Relaxed structures: Pmn21 Ag3PS4(010) on I-42d CuGaS2(101)

2 cells of Ag3PS4(010) on 3 of CuGaS2(101), with [001] along [11-1]; the film is strained by −0.7% and −4.1% in the plane and +3.0% along its normal. The learned potential PET-MAD placed the film on the substrate, for up to three pairs of terminations. DFT then relaxed up to 6 Å on each side of the interface, with the rest of the substrate held and the rest of the film rigid, and the same atoms of each slab alone.

The interface (48 Ag, 30 Cu, 30 Ga, 16 P and 124 S atoms), relaxed in r2SCAN+rVV10:
248
Lattice="-2.6528 5.8653 0 -13.2638 -5.8653 0 0 0 64" pbc="T T F"
S -14.59 -0.834 6.651
S -9.284 -0.834 6.651
S -3.979 -0.834 6.651
S -11.998 -3.13 7.639
S -9.345 2.735 7.639
S -4.04 2.735 7.639
Ga -13.644 0.771 7.777
Ga -8.339 0.771 7.777
Ga -3.034 0.771 7.777
Ga -10.619 -1.472 8.331
Ga -5.313 -1.472 8.331
Ga -2.661 4.394 8.331
S -11.863 0.371 9.06
S -6.557 0.371 9.06
S -1.252 0.371 9.06
Cu -13.165 -3.69 9.52
Cu -10.512 2.175 9.52
Cu -5.207 2.175 9.52
S -14.603 -1.992 10.161
S -9.297 -1.992 10.161
S -6.644 3.873 10.161
Cu -13.297 -0.219 10.742
Cu -7.991 -0.219 10.742
Cu -2.686 -0.22 10.742
S -11.937 -4.296 11.354
S -9.284 1.569 11.354
S -3.979 1.569 11.354
Ga -10.611 -2.533 11.943
Ga -7.958 3.332 11.943
Ga -2.653 3.332 11.943
S -11.94 -0.767 12.535
S -6.634 -0.767 12.535
S -3.982 5.098 12.535
Ga -13.264 -4.866 13.126
Ga -10.611 0.999 13.126
Ga -5.306 0.999 13.126
S -9.285 -3.099 13.72
S -6.632 2.767 13.72
S -1.326 2.767 13.72
Cu -13.264 -1.333 14.309
Cu -7.958 -1.333 14.309
Cu -5.306 4.532 14.309
S -14.588 0.433 14.901
S -9.282 0.433 14.901
S -3.977 0.433 14.901
Cu -10.611 -3.666 15.492
Cu -7.958 2.199 15.492
Cu -2.653 2.199 15.492
S -11.937 -1.901 16.081
S -6.632 -1.901 16.081
S -3.979 3.964 16.081
Ga -10.611 -0.134 16.675
Ga -5.306 -0.134 16.675
Ga -2.653 5.732 16.675
S -11.94 1.633 17.267
S -6.634 1.633 17.267
S -1.329 1.633 17.267
Ga -13.264 -2.466 17.858
Ga -7.958 -2.466 17.858
Ga -5.306 3.399 17.858
S -14.59 -0.699 18.452
S -9.285 -0.699 18.452
S -3.979 -0.699 18.452
Cu -13.264 1.066 19.041
Cu -7.958 1.066 19.041
Cu -2.653 1.066 19.041
S -11.935 -3.033 19.633
S -9.282 2.832 19.633
S -3.977 2.832 19.633
Cu -10.611 -1.267 20.224
Cu -5.306 -1.267 20.224
Cu -2.653 4.599 20.224
S -11.937 0.499 20.813
S -6.632 0.499 20.813
S -1.326 0.499 20.813
Ga -13.264 -3.599 21.407
Ga -10.611 2.266 21.407
Ga -5.306 2.266 21.407
S -14.593 -1.833 21.998
S -9.287 -1.833 21.998
S -6.634 4.032 21.998
Ga -13.264 -0.067 22.59
Ga -7.958 -0.067 22.59
Ga -2.653 -0.067 22.59
S -11.937 -4.165 23.184
S -9.285 1.701 23.184
S -3.979 1.701 23.184
Cu -10.611 -2.4 23.773
Cu -7.958 3.466 23.773
Cu -2.653 3.466 23.773
S -6.568 -0.602 24.338
S -11.959 -0.666 24.368
S -4.005 5.23 24.389
Cu -10.59 1.052 24.922
Cu -13.259 -4.755 24.977
Cu -5.291 1.192 24.995
S -9.221 -3.016 25.441
S -1.361 2.883 25.523
S -6.623 2.97 25.56
Ga -7.881 -1.29 26.068
Ga -13.278 -1.269 26.155
Ga -2.713 -1.086 26.185
S -9.131 0.536 26.573
S -14.616 0.495 26.757
S -3.997 0.706 26.826
Ga -10.462 -3.681 27.238
Ga -7.882 2.3 27.334
Ga -2.668 2.551 27.378
S -11.747 -1.85 27.785
S -6.643 -1.836 27.925
Cu -10.686 0.099 27.998
S -4.136 4.237 28.048
Cu -5.589 0.123 28.252
Cu -0.395 0.383 28.259
S -12.035 1.455 29.033
S -1.379 2.197 29.142
S -6.947 1.592 29.268
Cu -8.135 -2.608 29.379
Cu -5.764 3.496 29.398
Cu -12.611 -2.877 29.54
Ag -9.257 1.042 30.31
S -4.347 -1.008 30.872
S -8.627 -1.644 31.301
S -11.64 -3.506 31.408
S -1.217 0.089 31.395
Ag -2.307 2.414 31.538
Ag -5.967 0.671 31.81
Ag -12.381 -1.145 31.938
P -9.715 -3.173 32.203
P -2.695 -1 32.181
S -11.175 0.98 32.157
S -4.691 2.904 32.189
Ag -6.255 -2.117 32.362
Ag -12.701 -5.127 33.11
S -14.538 -1.677 33.122
S -7.957 1.453 33.096
S -3.377 -0.2 33.953
S -10.05 -2.595 34.144
Ag -11.126 -0.192 34.427
Ag -4.287 2.233 34.597
S -6.753 -1.155 34.782
P -14.183 -2.291 35.043
P -7.585 0.717 34.961
S -13.392 -4.158 35.269
Ag -10.818 -4.459 35.636
Ag -8.094 -3.186 35.681
Ag -1.623 -0.387 35.686
Ag -4.436 -1.589 35.781
S -12.953 -1.007 36.065
S -9.331 0.61 36.053
S -6.321 1.926 36.065
S -2.699 3.542 36.053
S -11.32 -3.798 38.171
S -8.31 -2.477 38.158
S -4.688 -0.865 38.171
S -1.678 0.456 38.158
Ag -12.756 -1.746 38.526
Ag -8.901 -0.075 38.506
Ag -6.124 1.187 38.526
Ag -2.269 2.858 38.506
P -9.561 -3.706 39.235
P -2.929 -0.773 39.235
S -11.353 0.305 39.293
S -4.721 3.238 39.293
Ag -13.017 -4.909 39.658
Ag -6.385 -1.976 39.658
S -14.59 -1.403 40.207
S -7.958 1.529 40.207
S -9.952 -2.875 41.072
S -3.321 0.058 41.072
Ag -11.019 -0.518 41.627
Ag -4.387 2.415 41.627
S -13.352 -4.091 41.992
P -14.205 -2.234 42.045
S -6.721 -1.158 41.992
P -7.573 0.699 42.045
Ag -10.896 -4.473 42.772
Ag -8.115 -3.21 42.753
Ag -4.264 -1.541 42.772
Ag -1.483 -0.277 42.753
S -12.953 -1.007 43.122
S -9.331 0.61 43.111
S -6.321 1.926 43.122
S -2.699 3.542 43.111
S -11.32 -3.798 45.228
S -8.31 -2.477 45.216
S -4.688 -0.865 45.228
S -1.678 0.456 45.216
Ag -12.756 -1.746 45.584
Ag -8.901 -0.075 45.563
Ag -6.124 1.187 45.584
Ag -2.269 2.858 45.563
P -9.561 -3.706 46.292
P -2.929 -0.773 46.292
S -11.353 0.305 46.35
S -4.721 3.238 46.35
Ag -13.017 -4.909 46.715
Ag -6.385 -1.976 46.715
S -14.59 -1.403 47.264
S -7.958 1.529 47.264
S -9.952 -2.875 48.13
S -3.321 0.058 48.13
Ag -11.019 -0.518 48.685
Ag -4.387 2.415 48.685
S -13.352 -4.091 49.049
S -6.721 -1.158 49.049
P -14.205 -2.234 49.102
P -7.573 0.699 49.102
Ag -10.896 -4.473 49.829
Ag -8.115 -3.21 49.81
Ag -4.264 -1.541 49.829
Ag -1.483 -0.277 49.81
S -12.953 -1.007 50.179
S -9.331 0.61 50.168
S -6.321 1.926 50.179
S -2.699 3.542 50.168
S -11.32 -3.798 52.286
S -8.31 -2.477 52.273
S -4.688 -0.865 52.286
S -1.678 0.456 52.273
Ag -12.803 -1.782 52.691
Ag -8.877 -0.038 52.662
Ag -6.171 1.15 52.691
Ag -2.245 2.894 52.662
P -9.559 -3.71 53.318
P -2.927 -0.778 53.318
S -11.372 0.289 53.393
S -4.74 3.221 53.393
Ag -13.014 -4.877 53.88
Ag -6.382 -1.945 53.88
S -14.582 -1.44 54.442
S -7.95 1.493 54.442
S -9.933 -2.838 55.15
S -3.301 0.095 55.15
Ag -11.037 -0.508 55.778
Ag -4.405 2.424 55.778
S -13.35 -4.126 56.279
P -14.205 -2.264 56.325
S -6.718 -1.193 56.279
P -7.574 0.669 56.325
Ag -10.836 -4.769 56.372
Ag -4.204 -1.837 56.372
Ag -10.552 2.371 56.378
Ag -3.92 5.304 56.378
S -12.944 -1.05 57.394
S -9.319 0.52 57.385
S -6.312 1.882 57.394
S -2.688 3.453 57.385

The strained slab of Pmn21 Ag3PS4(010) alone (48 Ag, 16 P and 64 S atoms), relaxed in r2SCAN+rVV10:
128
Lattice="-2.6528 5.8653 0 -13.2638 -5.8653 0 0 0 40.32" pbc="T T F"
S -11.32 -3.874 6.948
S -8.302 -2.506 6.947
S -4.687 -0.94 6.948
S -1.669 0.428 6.947
Ag -12.553 -2.015 7.941
Ag -5.922 0.917 7.941
P -9.574 -3.713 8.011
P -2.94 -0.779 8.011
Ag -8.861 -0.354 7.951
Ag -2.231 2.579 7.951
S -11.367 0.282 8.062
S -4.736 3.214 8.062
Ag -13.031 -4.889 8.544
Ag -6.398 -1.957 8.541
S -14.591 -1.341 9.18
S -7.959 1.592 9.181
S -9.946 -2.894 9.899
S -3.315 0.038 9.899
Ag -11.02 -0.48 10.458
Ag -4.388 2.452 10.458
S -13.377 -4.088 10.932
S -6.746 -1.155 10.93
P -14.212 -2.22 11.006
P -7.58 0.712 11.006
Ag -10.889 -4.422 11.678
Ag -8.166 -3.228 11.652
Ag -4.258 -1.489 11.678
Ag -1.534 -0.296 11.652
S -9.337 0.623 12.043
S -2.705 3.555 12.043
S -12.959 -0.994 12.054
S -6.327 1.938 12.054
S -8.316 -2.464 14.148
S -1.684 0.469 14.148
S -11.326 -3.785 14.161
S -4.694 -0.853 14.161
Ag -12.762 -1.733 14.516
Ag -8.907 -0.062 14.496
Ag -6.13 1.2 14.516
Ag -2.275 2.871 14.496
P -9.567 -3.693 15.225
P -2.935 -0.76 15.225
S -11.359 0.318 15.282
S -4.727 3.25 15.282
Ag -13.023 -4.896 15.647
Ag -6.391 -1.964 15.647
S -14.596 -1.391 16.196
S -7.964 1.542 16.196
S -9.959 -2.862 17.062
S -3.327 0.071 17.062
Ag -11.025 -0.505 17.617
Ag -4.393 2.428 17.617
S -13.358 -4.078 17.981
P -14.211 -2.221 18.035
S -6.727 -1.146 17.981
P -7.579 0.712 18.035
Ag -8.121 -3.197 18.742
Ag -1.489 -0.264 18.742
Ag -10.902 -4.461 18.762
Ag -4.27 -1.528 18.762
S -12.959 -0.994 19.112
S -9.337 0.623 19.101
S -6.327 1.938 19.112
S -2.705 3.555 19.101
S -11.326 -3.785 21.218
S -8.316 -2.464 21.205
S -4.694 -0.853 21.218
S -1.684 0.469 21.205
Ag -12.762 -1.733 21.573
Ag -8.907 -0.062 21.553
Ag -6.13 1.2 21.573
Ag -2.275 2.871 21.553
P -9.567 -3.693 22.282
P -2.935 -0.76 22.282
S -11.359 0.318 22.34
S -4.727 3.25 22.34
Ag -13.023 -4.896 22.705
Ag -6.391 -1.964 22.705
S -14.596 -1.391 23.254
S -7.964 1.542 23.254
S -9.959 -2.862 24.119
S -3.327 0.071 24.119
Ag -11.025 -0.505 24.674
Ag -4.393 2.428 24.674
S -13.358 -4.078 25.039
S -6.727 -1.146 25.039
P -14.211 -2.221 25.092
P -7.579 0.712 25.092
Ag -10.902 -4.461 25.819
Ag -8.121 -3.197 25.8
Ag -4.27 -1.528 25.819
Ag -1.489 -0.264 25.8
S -12.959 -0.994 26.169
S -9.337 0.623 26.158
S -6.327 1.938 26.169
S -2.705 3.555 26.158
S -11.326 -3.785 28.275
S -8.316 -2.464 28.263
S -4.694 -0.853 28.275
S -1.684 0.469 28.263
Ag -12.809 -1.77 28.681
Ag -8.883 -0.026 28.652
Ag -6.177 1.163 28.681
Ag -2.251 2.907 28.652
P -9.565 -3.698 29.307
P -2.933 -0.765 29.307
S -11.378 0.302 29.382
S -4.747 3.234 29.382
Ag -13.02 -4.865 29.869
Ag -6.388 -1.932 29.869
S -14.588 -1.427 30.432
S -7.957 1.505 30.432
S -9.939 -2.825 31.14
S -3.307 0.107 31.14
Ag -11.043 -0.496 31.768
Ag -4.411 2.437 31.768
S -13.356 -4.113 32.269
P -14.211 -2.251 32.315
S -6.724 -1.18 32.269
P -7.58 0.681 32.315
Ag -10.842 -4.757 32.362
Ag -7.905 -3.482 32.368
Ag -4.21 -1.824 32.362
Ag -1.274 -0.549 32.368
S -12.95 -1.038 33.383
S -9.325 0.533 33.375
S -6.318 1.895 33.383
S -2.694 3.466 33.375

The interface (48 Ag, 30 Cu, 30 Ga, 16 P and 124 S atoms), relaxed in r2SCAN+rVV10:
248
Lattice="-2.6528 5.8653 0 -13.2638 -5.8653 0 0 0 64" pbc="T T F"
S -12.258 1.563 6.577
S -6.952 1.563 6.577
S -1.647 1.563 6.577
Cu -13.337 -5.598 7.131
Cu -10.684 0.267 7.131
Cu -5.378 0.267 7.131
Cu -13.569 -3.011 7.783
Cu -8.263 -3.011 7.783
Cu -5.611 2.854 7.783
S -14.495 -0.915 8.083
S -9.19 -0.915 8.083
S -3.884 -0.915 8.083
Ga -13.179 0.956 8.534
Ga -7.873 0.956 8.534
Ga -2.568 0.956 8.534
S -11.903 -3.18 9.24
S -9.251 2.685 9.24
S -3.945 2.685 9.24
Ga -10.619 -1.379 9.829
Ga -5.313 -1.379 9.829
Ga -2.66 4.486 9.829
S -11.946 0.38 10.414
S -6.64 0.38 10.414
S -1.335 0.38 10.414
Cu -13.263 -3.727 10.991
Cu -10.61 2.138 10.991
Cu -5.305 2.138 10.991
S -14.588 -1.967 11.59
S -9.282 -1.967 11.59
S -6.629 3.899 11.59
Cu -13.264 -0.2 12.182
Cu -7.958 -0.2 12.182
Cu -2.653 -0.2 12.182
S -11.937 -4.301 12.771
S -9.285 1.565 12.771
S -3.979 1.565 12.771
Ga -10.611 -2.533 13.365
Ga -7.958 3.332 13.365
Ga -2.653 3.332 13.365
S -11.94 -0.767 13.956
S -6.634 -0.767 13.956
S -3.982 5.098 13.956
Ga -13.264 -4.866 14.547
Ga -10.611 0.999 14.547
Ga -5.306 0.999 14.547
S -9.285 -3.099 15.141
S -6.632 2.767 15.141
S -1.326 2.767 15.141
Cu -13.264 -1.333 15.73
Cu -7.958 -1.333 15.73
Cu -5.306 4.532 15.73
S -14.588 0.433 16.322
S -9.282 0.433 16.322
S -3.977 0.433 16.322
Cu -10.611 -3.666 16.913
Cu -7.958 2.199 16.913
Cu -2.653 2.199 16.913
S -11.937 -1.901 17.503
S -6.632 -1.901 17.503
S -3.979 3.964 17.503
Ga -10.611 -0.134 18.096
Ga -5.306 -0.134 18.096
Ga -2.653 5.732 18.096
S -11.94 1.633 18.688
S -6.634 1.633 18.688
S -1.329 1.633 18.688
Ga -13.264 -2.466 19.279
Ga -7.958 -2.466 19.279
Ga -5.306 3.399 19.279
S -14.59 -0.699 19.873
S -9.285 -0.699 19.873
S -3.979 -0.699 19.873
Cu -13.264 1.066 20.462
Cu -7.958 1.066 20.462
Cu -2.653 1.066 20.462
S -11.935 -3.033 21.054
S -9.282 2.832 21.054
S -3.977 2.832 21.054
Cu -10.611 -1.267 21.645
Cu -5.306 -1.267 21.645
Cu -2.653 4.599 21.645
S -11.937 0.499 22.235
S -6.632 0.499 22.235
S -1.326 0.499 22.235
Ga -13.264 -3.599 22.828
Ga -10.611 2.266 22.828
Ga -5.306 2.266 22.828
S -14.593 -1.833 23.42
S -9.287 -1.833 23.42
S -6.634 4.032 23.42
Ga -13.225 -0.091 24.013
Ga -7.961 -0.055 24.012
Ga -2.666 -0.065 23.992
S -11.878 -4.176 24.548
S -9.255 1.737 24.607
S -4.019 1.674 24.646
Cu -10.557 -2.443 25.22
Cu -2.629 3.423 25.233
Cu -7.914 3.492 25.288
S -11.825 -0.617 25.725
S -4.032 5.176 25.748
S -6.665 -0.603 25.806
Cu -13.128 -4.951 26.269
Cu -10.575 1.189 26.383
Cu -5.356 1.163 26.494
S -14.298 -3.052 26.745
S -9.271 -2.95 27.033
S -6.707 2.889 27.182
Ga -13.099 -1.192 27.526
Ga -8.093 -1.055 27.557
Ga -5.309 4.668 27.613
Ga -2.849 2.52 27.923
S -14.513 0.451 28.055
S -9.462 0.615 28.293
S -3.927 0.607 28.293
Ga -10.67 -3.643 28.731
Ga -8.277 2.465 28.877
S -3.606 4.241 28.992
S -6.649 -1.42 29.228
S -12.01 -1.954 29.331
Ag -4.567 1.099 30.763
S -12.4 1.408 30.886
S -15.4 -0.115 31.209
S -8.092 1.827 31.201
S -5.29 3.48 31.246
Ag -10.831 -0.812 31.34
Ag -7.733 -0.881 31.389
Ag -14.769 -2.339 32.044
P -11.476 -4.741 32.17
S -5.258 -0.738 32.337
Ag -10.366 1.922 32.344
P -6.993 3.293 32.303
S -12.291 -2.917 32.448
Ag -4.024 5.091 32.852
S -2.527 1.518 33.118
S -9.162 -1.709 33.169
S -13.398 0.227 33.876
S -6.843 2.531 34.191
Ag -5.743 0.188 34.562
Ag -12.656 -2.15 34.805
S -10.107 1.128 34.779
P -9.299 -0.746 34.995
P -2.693 2.219 35.024
S -3.461 4.127 35.12
Ag -12.567 -5.547 35.658
Ag -6.108 -2.697 35.728
Ag -3.334 -1.473 35.696
Ag -12.46 1.524 35.815
S -14.177 -3.583 36.087
S -10.555 -1.966 36.098
S -7.545 -0.65 36.087
S -3.923 0.967 36.098
S -15.198 -0.496 38.192
S -12.188 0.825 38.205
S -8.566 2.436 38.192
S -5.556 3.758 38.205
Ag -7.974 0.034 38.539
Ag -1.343 2.967 38.539
Ag -10.752 -1.227 38.56
Ag -4.12 1.705 38.56
S -12.155 -3.278 39.326
S -5.523 -0.345 39.326
P -13.947 0.733 39.269
P -7.315 3.665 39.269
Ag -10.491 1.936 39.691
Ag -3.859 4.869 39.691
S -8.918 -1.57 40.24
S -2.286 1.363 40.24
S -13.555 -0.098 41.106
S -6.923 2.834 41.106
Ag -12.488 -2.455 41.661
Ag -5.857 0.478 41.661
S -10.155 1.118 42.025
S -3.523 4.051 42.025
P -9.303 -0.739 42.078
P -2.671 2.193 42.078
Ag -12.74 -5.629 42.786
Ag -9.959 -4.365 42.805
Ag -6.108 -2.696 42.786
Ag -3.327 -1.432 42.805
S -14.177 -3.583 43.144
S -7.545 -0.65 43.144
S -10.555 -1.966 43.156
S -3.923 0.967 43.156
S -15.198 -0.496 45.249
S -8.566 2.436 45.249
S -12.188 0.825 45.262
S -5.556 3.758 45.262
Ag -10.752 -1.227 45.617
Ag -7.974 0.034 45.597
Ag -4.12 1.705 45.617
Ag -1.343 2.967 45.597
P -13.947 0.733 46.326
P -7.315 3.665 46.326
S -12.155 -3.278 46.383
S -5.523 -0.345 46.383
Ag -10.491 1.936 46.748
Ag -3.859 4.869 46.748
S -8.918 -1.57 47.297
S -2.286 1.363 47.297
S -13.555 -0.098 48.163
S -6.923 2.834 48.163
Ag -12.488 -2.455 48.718
Ag -5.857 0.478 48.718
P -9.303 -0.739 49.136
S -10.155 1.118 49.083
P -2.671 2.193 49.136
S -3.523 4.051 49.083
Ag -12.74 -5.629 49.844
Ag -6.108 -2.696 49.844
Ag -9.959 -4.365 49.863
Ag -3.327 -1.432 49.863
S -14.177 -3.583 50.202
S -10.555 -1.966 50.213
S -7.545 -0.65 50.202
S -3.923 0.967 50.213
S -15.198 -0.496 52.307
S -12.188 0.825 52.319
S -8.566 2.436 52.307
S -5.556 3.758 52.319
Ag -10.705 -1.191 52.724
Ag -7.999 -0.002 52.695
Ag -4.073 1.742 52.724
Ag -1.367 2.931 52.695
S -12.135 -3.262 53.426
S -5.503 -0.329 53.426
P -13.949 0.737 53.351
P -7.317 3.67 53.351
Ag -10.493 1.905 53.913
Ag -3.861 4.837 53.913
S -8.925 -1.533 54.476
S -2.293 1.4 54.476
S -13.574 -0.135 55.184
S -6.942 2.798 55.184
Ag -12.47 -2.465 55.811
Ag -5.839 0.468 55.811
S -10.158 1.153 56.312
S -3.526 4.085 56.312
Ag -12.955 -5.344 56.411
Ag -10.019 -4.069 56.406
Ag -6.324 -2.411 56.411
Ag -3.387 -1.136 56.406
P -9.302 -0.709 56.359
P -2.67 2.224 56.359
S -14.188 -3.493 57.419
S -10.563 -1.922 57.427
S -7.556 -0.561 57.419
S -3.932 1.01 57.427
